Relaxed structures: Fr2WOCl5

Biaxial strain was applied to Fr2WOCl5 in the (001) plane. Positive strain is tensile. Indices refer to the conventional cell of the ordered crystal (I4mm). The atoms and the rest of the lattice relaxed, so that the only stress is the imposed one.

Fr2WOCl5 (I4mm), relaxed in PBEsol (VASP) (doubtful: two programs disagree under PBEsol):
{"group": "I4mm", "cell": {"a": 7.124, "c": 10.593}, "sites": [["Cl", "2a", 0, 0, 0.4698], ["Cl", "8c", 0.2351, 0.2351, 0.2503], ["Fr", "4b", 0, 0.5, 0.0001], ["O", "2a", 0, 0, 0.067], ["W", "2a", 0, 0, 0.2298]]}

Fr2WOCl5 (I4mm), relaxed in SG4 (VASP):
{"group": "I4mm", "cell": {"a": 7.244, "c": 10.691}, "sites": [["Cl", "2a", 0, 0, 0.4676], ["Cl", "8c", 0.2312, 0.2312, 0.2503], ["Fr", "4b", 0, 0.5, 0.5], ["O", "2a", 0, 0, 0.069], ["W", "2a", 0, 0, 0.2302]]}

Fr2WOCl5 (I4mm), relaxed in HSE12 (our DFT code):
{"group": "I4mm", "cell": {"a": 7.34, "c": 10.853}, "sites": [["Cl", "2a", 0, 0, 0.4662], ["Cl", "8c", 0.2285, 0.2285, 0.2498], ["Fr", "4b", 0, 0.5, 0.4995], ["O", "2a", 0, 0, 0.0741], ["W", "2a", 0, 0, 0.2296]]}

Fr2WOCl5 (I4mm), relaxed in HSE06 (our DFT code):
{"group": "I4mm", "cell": {"a": 7.37, "c": 10.869}, "sites": [["Cl", "2a", 0, 0, 0.4662], ["Cl", "8c", 0.228, 0.228, 0.2497], ["Fr", "4b", 0, 0.5, 0.4995], ["O", "2a", 0, 0, 0.074], ["W", "2a", 0, 0, 0.2298]]}

Fr2WOCl5 (I4mm), +1% biaxial strain in the (001) plane, relaxed in r2SCAN (our DFT code) (doubtful: two programs disagree under PBEsol):
{"group": "I4mm", "cell": {"a": 7.321, "c": 10.679}, "sites": [["Cl", "2a", 0, 0, 0.4705], ["Cl", "8c", 0.2305, 0.2305, 0.2495], ["Fr", "4b", 0, 0.5, 0.4996], ["O", "2a", 0, 0, 0.0703], ["W", "2a", 0, 0, 0.2298]]}

Fr2WOCl5 (I4mm), +1% biaxial strain in the (001) plane, relaxed in PBEsol (our DFT code) (doubtful: two programs disagree under PBEsol):
{"group": "I4mm", "cell": {"a": 7.215, "c": 10.514}, "sites": [["Cl", "2a", 0, 0, 0.4716], ["Cl", "8c", 0.2323, 0.2323, 0.2501], ["Fr", "4b", 0, 0.5, 0.4998], ["O", "2a", 0, 0, 0.0668], ["W", "2a", 0, 0, 0.2296]]}

Fr2WOCl5 (I4mm), +1% biaxial strain in the (001) plane, relaxed in SG4 (VASP):
{"group": "I4mm", "cell": {"a": 7.319, "c": 10.582}, "sites": [["Cl", "2a", 0, 0, 0.4695], ["Cl", "8c", 0.229, 0.229, 0.2502], ["Fr", "4b", 0, 0.5, 0.4998], ["O", "2a", 0, 0, 0.0676], ["W", "2a", 0, 0, 0.2304]]}

Fr2WOCl5 (I4mm), +1% biaxial strain in the (001) plane, relaxed in HSE12 (our DFT code):
{"group": "I4mm", "cell": {"a": 7.413, "c": 10.775}, "sites": [["Cl", "2a", 0, 0, 0.4676], ["Cl", "8c", 0.2265, 0.2265, 0.2497], ["Fr", "4b", 0, 0.5, 0.4995], ["O", "2a", 0, 0, 0.0731], ["W", "2a", 0, 0, 0.2297]]}

Fr2WOCl5 (I4mm), +1% biaxial strain in the (001) plane, relaxed in HSE06 (our DFT code):
{"group": "I4mm", "cell": {"a": 7.442, "c": 10.786}, "sites": [["Cl", "2a", 0, 0, 0.4676], ["Cl", "8c", 0.226, 0.226, 0.2497], ["Fr", "4b", 0, 0.5, 0.4995], ["O", "2a", 0, 0, 0.073], ["W", "2a", 0, 0, 0.2298]]}

Fr2WOCl5 (I4mm), +2% biaxial strain in the (001) plane, relaxed in r2SCAN (our DFT code) (doubtful: two programs disagree under PBEsol):
{"group": "I4mm", "cell": {"a": 7.393, "c": 10.583}, "sites": [["Cl", "2a", 0, 0, 0.4722], ["Cl", "8c", 0.2284, 0.2284, 0.2494], ["Fr", "4b", 0, 0.5, 0.4995], ["O", "2a", 0, 0, 0.0691], ["W", "2a", 0, 0, 0.2299]]}

Fr2WOCl5 (I4mm), +2% biaxial strain in the (001) plane, relaxed in PBEsol (VASP) (doubtful: two programs disagree under PBEsol):
{"group": "I4mm", "cell": {"a": 7.268, "c": 10.392}, "sites": [["Cl", "2a", 0, 0, 0.4735], ["Cl", "8c", 0.2309, 0.2309, 0.2501], ["Fr", "4b", 0, 0.5, 0.4999], ["O", "2a", 0, 0, 0.0642], ["W", "2a", 0, 0, 0.2301]]}

Fr2WOCl5 (I4mm), +2% biaxial strain in the (001) plane, relaxed in SG4 (VASP):
{"group": "I4mm", "cell": {"a": 7.391, "c": 10.507}, "sites": [["Cl", "2a", 0, 0, 0.4709], ["Cl", "8c", 0.227, 0.227, 0.2501], ["Fr", "4b", 0, 0.5, 0.4997], ["O", "2a", 0, 0, 0.0666], ["W", "2a", 0, 0, 0.2305]]}

Fr2WOCl5 (I4mm), +2% biaxial strain in the (001) plane, relaxed in HSE12 (our DFT code):
{"group": "I4mm", "cell": {"a": 7.486, "c": 10.69}, "sites": [["Cl", "2a", 0, 0, 0.4691], ["Cl", "8c", 0.2245, 0.2245, 0.2496], ["Fr", "4b", 0, 0.5, 0.4993], ["O", "2a", 0, 0, 0.072], ["W", "2a", 0, 0, 0.2298]]}

Fr2WOCl5 (I4mm), +2% biaxial strain in the (001) plane, relaxed in HSE06 (our DFT code):
{"group": "I4mm", "cell": {"a": 7.516, "c": 10.704}, "sites": [["Cl", "2a", 0, 0, 0.4691], ["Cl", "8c", 0.224, 0.224, 0.2496], ["Fr", "4b", 0, 0.5, 0.4993], ["O", "2a", 0, 0, 0.072], ["W", "2a", 0, 0, 0.23]]}

Fr2WOCl5 (I4mm), +3% biaxial strain in the (001) plane, relaxed in r2SCAN (our DFT code) (doubtful: two programs disagree under PBEsol):
{"group": "I4mm", "cell": {"a": 7.466, "c": 10.486}, "sites": [["Cl", "2a", 0, 0, 0.4741], ["Cl", "8c", 0.2264, 0.2264, 0.2493], ["Fr", "4b", 0, 0.5, 0.4994], ["O", "2a", 0, 0, 0.0678], ["W", "2a", 0, 0, 0.23]]}

Fr2WOCl5 (I4mm), +3% biaxial strain in the (001) plane, relaxed in PBEsol (our DFT code) (doubtful: two programs disagree under PBEsol):
{"group": "I4mm", "cell": {"a": 7.358, "c": 10.307}, "sites": [["Cl", "2a", 0, 0, 0.4755], ["Cl", "8c", 0.2282, 0.2282, 0.2498], ["Fr", "4b", 0, 0.5, 0.4997], ["O", "2a", 0, 0, 0.0639], ["W", "2a", 0, 0, 0.2299]]}

Fr2WOCl5 (I4mm), +3% biaxial strain in the (001) plane, relaxed in SG4 (VASP):
{"group": "I4mm", "cell": {"a": 7.464, "c": 10.424}, "sites": [["Cl", "2a", 0, 0, 0.4725], ["Cl", "8c", 0.225, 0.225, 0.25], ["Fr", "4b", 0, 0.5, 0.4996], ["O", "2a", 0, 0, 0.0655], ["W", "2a", 0, 0, 0.2306]]}

Fr2WOCl5 (I4mm), +3% biaxial strain in the (001) plane, relaxed in HSE12 (our DFT code):
{"group": "I4mm", "cell": {"a": 7.56, "c": 10.598}, "sites": [["Cl", "2a", 0, 0, 0.4707], ["Cl", "8c", 0.2225, 0.2225, 0.2495], ["Fr", "4b", 0, 0.5, 0.4994], ["O", "2a", 0, 0, 0.0708], ["W", "2a", 0, 0, 0.2299]]}

Fr2WOCl5 (I4mm), +3% biaxial strain in the (001) plane, relaxed in HSE06 (our DFT code):
{"group": "I4mm", "cell": {"a": 7.589, "c": 10.611}, "sites": [["Cl", "2a", 0, 0, 0.4707], ["Cl", "8c", 0.222, 0.222, 0.2494], ["Fr", "4b", 0, 0.5, 0.4994], ["O", "2a", 0, 0, 0.0707], ["W", "2a", 0, 0, 0.2301]]}

Fr2WOCl5 (I4mm), +3% biaxial strain in the (001) plane, other dimensions held, relaxed in r2SCAN (our DFT code) (doubtful: two programs disagree under PBEsol):
{"group": "I4mm", "cell": {"a": 7.466, "c": 10.775}, "sites": [["Cl", "2a", 0, 0, 0.4688], ["Cl", "8c", 0.2263, 0.2263, 0.2494], ["Fr", "4b", 0, 0.5, 0.4996], ["O", "2a", 0, 0, 0.0723], ["W", "2a", 0, 0, 0.2302]]}

Fr2WOCl5 (I4mm), +3% biaxial strain in the (001) plane, other dimensions held, relaxed in PBEsol (VASP) (doubtful: two programs disagree under PBEsol):
{"group": "I4mm", "cell": {"a": 7.339, "c": 10.587}, "sites": [["Cl", "2a", 0, 0, 0.4699], ["Cl", "8c", 0.2288, 0.2288, 0.2501], ["Fr", "4b", 0, 0.5, 0.4999], ["O", "2a", 0, 0, 0.0676], ["W", "2a", 0, 0, 0.2303]]}

Fr2WOCl5 (I4mm), +3% biaxial strain in the (001) plane, other dimensions held, relaxed in SG4 (VASP):
{"group": "I4mm", "cell": {"a": 7.464, "c": 10.674}, "sites": [["Cl", "2a", 0, 0, 0.4678], ["Cl", "8c", 0.2249, 0.2249, 0.2501], ["Fr", "4b", 0, 0.5, 0.4998], ["O", "2a", 0, 0, 0.0695], ["W", "2a", 0, 0, 0.2308]]}

Fr2WOCl5 (I4mm), +3% biaxial strain in the (001) plane, other dimensions held, relaxed in HSE12 (our DFT code):
{"group": "I4mm", "cell": {"a": 7.56, "c": 10.874}, "sites": [["Cl", "2a", 0, 0, 0.4658], ["Cl", "8c", 0.2224, 0.2224, 0.2496], ["Fr", "4b", 0, 0.5, 0.4995], ["O", "2a", 0, 0, 0.075], ["W", "2a", 0, 0, 0.2301]]}

Fr2WOCl5 (I4mm), +3% biaxial strain in the (001) plane, other dimensions held, relaxed in HSE06 (our DFT code):
{"group": "I4mm", "cell": {"a": 7.589, "c": 10.892}, "sites": [["Cl", "2a", 0, 0, 0.4657], ["Cl", "8c", 0.2219, 0.2219, 0.2495], ["Fr", "4b", 0, 0.5, 0.4995], ["O", "2a", 0, 0, 0.075], ["W", "2a", 0, 0, 0.2302]]}
